Relaxed surfaces of SrCaHf2O6 (P21/m)

Miller indices refer to the conventional cell with roughly a = 5.7 Å, b = 8.0 Å, c = 5.8 Å, beta = 90.2°. A slab's termination, or an adsorbate's site, needn't be the most stable one. Unless it was free, the lattice is the bulk crystal's, which may come from another functional.

A (010) slab (4 Ca, 8 Hf, 24 O and 4 Sr atoms), relaxed in r2SCAN+rVV10 with the first 15 atoms held:
40
Lattice="5.6531 0 0 -0.0211 5.7428 0 0 0 29.9398" pbc="T T F"
O 3.966 1.702 13.318
O 4.476 4.557 13.464
Hf 2.827 0 13.747
Hf -0.011 2.871 13.747
O 1.156 1.186 14.03
O 1.666 4.041 14.177
O 3.249 0.262 15.763
Ca 2.773 2.644 15.763
O 5.113 2.912 15.763
Sr 0.02 5.533 15.763
O 1.666 4.041 17.349
O 1.156 1.186 17.496
Hf 2.827 0 17.779
Hf -0.011 2.871 17.779
O 4.476 4.557 18.062
O 3.197 0.303 7.712
O 5.168 2.988 7.709
Sr 5.547 5.506 7.747
Ca 2.992 2.559 7.998
O 1.705 3.999 9.296
O 1.082 1.119 9.453
Hf 0.011 2.862 9.677
Hf 2.79 5.716 9.679
O 4.512 4.605 9.946
O 3.899 1.769 10.083
Sr 5.614 0.213 11.733
O 0.507 2.833 11.732
O 2.395 5.48 11.733
Ca 2.844 3.102 11.77
O 3.981 1.693 18.251
O 0.538 2.882 19.801
O 2.382 5.511 19.805
Sr 5.582 0.158 19.877
Ca 2.93 3.036 19.974
O 4.105 1.559 21.448
O 4.326 4.378 21.47
Hf 0.094 2.902 21.721
Hf 2.741 5.74 21.725
O 1.229 1.246 21.993
O 1.581 4.136 22.184

A (121) slab (8 Ca, 16 Hf, 48 O and 8 Sr atoms), relaxed in r2SCAN+rVV10:
80
Lattice="8.0732 0 0 -0.1266 11.3884 0 0 0 26.295" pbc="T T F"
O 5.658 3.222 7.924
O 1.589 10.973 7.921
O 1.865 5.222 7.992
O 6.083 8.972 8.003
O 3.881 7.191 8.457
Sr 3.838 9.923 8.583
Sr 7.799 4.327 8.672
Ca 3.874 4.362 8.732
O 3.964 1.005 8.929
O 8 1.836 8.878
Ca -0.102 9.829 8.913
Hf 1.862 1.191 8.975
Hf 5.919 1.614 8.97
Hf 1.945 6.878 8.997
Hf 5.841 7.341 9.014
O 7.922 7.037 9.104
O 5.628 5.384 9.942
O 1.934 8.858 9.885
O 2.365 3.057 10.038
O 6.243 11.111 9.974
O 1.588 0.311 10.699
O 5.827 2.483 10.716
O 2.268 6.035 10.728
O 5.544 8.213 10.723
O 7.99 4.3 11.218
Ca 7.863 1.573 11.634
Sr 3.778 1.477 11.679
Hf 1.924 4.194 11.698
Hf 5.973 4.339 11.694
Hf 1.865 9.864 11.676
Hf 5.909 10.04 11.674
O 3.873 10.383 11.729
Sr 0.025 7.037 11.82
O 7.913 9.515 11.789
Ca 4.031 6.978 12.014
O 3.955 4.236 12.147
O 6.086 6.027 12.835
O 2.235 8.212 12.831
O 6.423 0.262 12.908
O 1.568 2.536 12.876
O 6.379 3.143 13.419
O 1.523 5.418 13.387
O 5.585 8.856 13.464
O 1.734 11.041 13.46
O 3.992 1.443 14.148
Ca 3.789 10.091 14.281
O 7.98 7.553 14.506
Sr 7.795 10.031 14.475
Hf 1.974 1.341 14.601
Hf 6.023 1.485 14.597
Sr 4.168 4.203 14.616
O 3.947 6.686 14.566
Hf 1.911 7.029 14.621
Hf 5.955 7.204 14.619
Ca 0.084 4.107 14.661
O 8.03 1.38 15.077
O 2.119 3.197 15.579
O 6.359 5.368 15.596
O 2.276 8.855 15.572
O 5.552 11.033 15.567
O 5.582 2.623 16.257
O 1.578 5.957 16.321
O 2.318 0.296 16.353
O 5.886 8.21 16.41
O -0.102 10.031 17.191
Hf 2.028 4.066 17.325
Hf 6.084 4.488 17.32
Hf 1.979 9.728 17.281
Hf 5.875 10.19 17.298
O 8.02 3.844 17.417
O 3.983 4.674 17.366
Ca 7.922 7.239 17.382
Ca 4.073 1.318 17.563
Sr 0.148 1.353 17.623
Sr 3.982 7.146 17.712
O 3.939 9.877 17.838
O 6.082 0.458 18.303
O 1.737 8.096 18.292
O 2.288 2.458 18.371
O 6.231 6.095 18.374

A (10-1) slab (6 Ca, 12 Hf, 36 O and 6 Sr atoms), relaxed in r2SCAN+rVV10 with the first 20 atoms held:
60
Lattice="8.0436 0 0 0 8.063 0 0 0 26.0734" pbc="T T F"
Sr 8.038 2.016 11.736
Ca 4.087 2.016 11.784
O 6.261 0.283 11.917
O 6.261 3.748 11.917
O 1.529 4.315 11.907
O 1.529 7.78 11.907
Ca 3.703 6.047 12.041
Sr 7.795 6.047 12.089
O 5.532 6.047 13.523
O 3.865 0.429 13.552
O 3.865 3.602 13.552
O 1.369 2.016 13.812
Hf 1.852 0 13.93
Hf 5.874 0 13.93
Hf 1.852 4.032 13.93
Hf 5.874 4.032 13.93
O 2.335 6.047 14.049
O 6.216 2.016 14.337
O 7.882 4.461 14.309
O 7.882 7.634 14.309
Sr 4.036 2.016 7.779
O 2.223 0.409 7.874
O 2.223 3.623 7.874
O 5.727 4.386 7.877
O 5.727 7.709 7.877
Ca 0.54 2.016 8.013
Sr 3.866 6.047 8.04
Ca 7.515 6.047 8.163
O 1.522 6.047 9.384
O 7.945 0.431 9.553
O 7.945 3.6 9.553
O 5.38 2.016 9.777
Hf 5.92 0.013 9.867
Hf 5.92 4.018 9.867
Hf 1.925 4.063 9.861
Hf 1.925 8.031 9.861
O 6.396 6.047 10.084
O 3.912 4.506 10.22
O 3.912 7.588 10.22
O 2.232 2.016 10.258
Sr 4 2.016 15.83
O 5.441 4.294 15.938
O 5.441 7.8 15.938
O 2.207 0.267 15.968
Ca 7.905 2.016 16.009
O 2.207 3.765 15.968
Sr 3.707 6.047 16.189
Ca 7.81 6.047 16.245
O 7.856 0.112 17.465
O 7.856 3.92 17.465
O 5.802 2.016 17.665
O 1.639 6.047 17.735
Hf 5.809 4.056 17.845
Hf 5.809 8.038 17.845
Hf 1.845 0.066 17.886
Hf 1.845 3.966 17.886
O 6.145 6.047 18.079
O 3.833 4.198 18.229
O 3.833 7.897 18.229
O 1.771 2.016 18.342

A (101) slab (6 Ca, 12 Hf, 36 O and 6 Sr atoms), relaxed in r2SCAN+rVV10 with the first 20 atoms held:
60
Lattice="8.063 0 0 0 8.0732 0 0 0 26.1283" pbc="T T F"
O 2.016 1.876 11.721
O 6.047 5.622 11.858
O 4.315 8.042 11.851
O 7.78 8.042 11.851
Hf 0 1.987 12.206
Hf 4.032 1.987 12.206
Hf 0 6.023 12.206
Hf 4.032 6.023 12.206
O 0.283 4.004 12.561
O 3.748 4.004 12.561
O 2.016 6.425 12.555
O 6.047 2.097 12.691
Ca 6.047 0.068 14.027
Sr 6.047 4.151 14.098
O 0.429 1.577 14.213
O 3.602 1.577 14.213
O 4.461 6.37 14.22
O 7.634 6.37 14.22
Sr 2.016 3.795 14.336
Ca 2.016 7.878 14.407
O 2.016 6.066 7.714
O 4.227 4.05 7.903
O 7.867 4.05 7.903
O 6.047 1.808 7.999
Hf 4.066 2.089 8.296
Hf 8.028 2.089 8.296
Hf 0.092 6.014 8.253
Hf 3.939 6.014 8.253
O 0.103 0.012 8.507
O 3.929 0.012 8.507
O 6.047 6.125 8.528
O 2.016 2.183 8.617
Ca 6.047 4.166 9.825
Sr 6.047 0.062 9.971
O 4.411 2.439 10.204
O 7.684 2.439 10.204
O 0.446 5.685 10.17
O 3.586 5.685 10.17
Sr 2.016 7.988 10.158
Ca 2.016 3.844 10.313
O 6.047 1.458 15.903
O 2.016 5.727 15.856
O 4.403 3.951 15.965
O 7.691 3.951 15.965
Hf 0.017 1.92 16.258
Hf 4.015 1.92 16.258
Hf 4.065 5.983 16.281
Hf 8.029 5.983 16.281
O 2.016 2.411 16.531
O 0.391 7.985 16.555
O 3.641 7.985 16.555
O 6.047 6.186 16.799
Ca 6.047 3.863 17.882
Sr 6.047 0.246 18.12
Ca 2.016 4.1 18.065
O 4.483 2.156 18.216
O 7.612 2.156 18.216
O 0.443 5.692 18.248
O 3.588 5.692 18.248
Sr 2.016 7.601 18.304

A (100) slab (4 Ca, 8 Hf, 24 O and 4 Sr atoms), relaxed in r2SCAN+rVV10 with the first 16 atoms held:
40
Lattice="5.7428 0 0 0 8.063 0 0 0 26.1858" pbc="T T F"
O 5.472 2.016 11.263
Ca 2.634 6.047 11.643
Hf 5.732 0 11.687
Ca 3.088 2.016 11.73
Hf 5.732 4.032 11.687
O 0.25 6.047 12.11
O 1.688 0.429 12.833
O 1.688 3.602 12.833
O 4.541 0.283 13.353
O 4.541 3.748 13.353
O 2.893 6.047 13.983
Hf 2.851 0 14.513
Sr 0.19 2.016 14.473
Hf 2.851 4.032 14.513
Sr 5.512 6.047 14.553
O 2.808 2.016 15.043
O 4.647 0.074 7.929
O 4.647 3.958 7.929
O 2.612 6.047 8.448
Sr 0.065 6.047 8.493
Sr 0.094 2.016 8.779
Hf 3.029 4.09 8.968
Hf 3.029 8.005 8.968
O 2.7 2.016 9.096
O 1.103 4.237 9.969
O 1.103 7.857 9.969
O 3.907 4.376 10.689
O 3.907 7.718 10.689
O 1.062 4.245 15.576
O 1.062 7.85 15.576
O 4.058 4.356 16.173
O 4.058 7.738 16.173
Hf 0.224 4.08 17.339
Hf 0.224 8.015 17.339
Ca 3.053 2.016 17.355
O 5.454 2.016 17.38
Ca 3.106 6.047 17.553
O 5.514 6.047 17.85
O 1.965 0.066 18.161
O 1.965 3.966 18.161
